Relaxed point defects in Cs8Nb2O9 (P-1)

Each is one defect in a periodic cell, named by the atoms that it adds and removes. Nearby atoms may have rearranged, and its site needn't be the most stable one. Unless it was free, the lattice is the bulk crystal's, which may come from another functional.

One interstitial O atom (Cs8Nb2O10), relaxed in r2SCAN with the lattice free:
20
Lattice="1.0652 -6.7193 0.2671 -6.7386 -0.0448 -0.2895 1.9649 4.1568 -11.6866" pbc="T T T"
O -4.48 3.854 -11.393
Cs -3.027 -0.053 -10.65
Cs 0.608 -2.479 -9.917
O 1.339 0.368 -8.75
Cs -2.902 -3.516 -8.387
O -1.353 -0.901 -8.355
O -1.183 2.112 -8.303
Nb -0.29 0.537 -7.862
Cs -3.683 0.127 -6.132
O 0.008 0.413 -6.044
O -3.789 -2.947 -5.69
Cs -0.098 -2.661 -5.601
Nb -3.491 -3.072 -3.872
O -2.598 -4.646 -3.431
O -2.428 -1.633 -3.379
Cs -0.879 0.982 -3.347
O -5.12 -2.902 -2.984
Cs -4.39 -0.055 -1.817
Cs -0.754 -2.481 -1.084
O 0.699 -6.388 -0.341
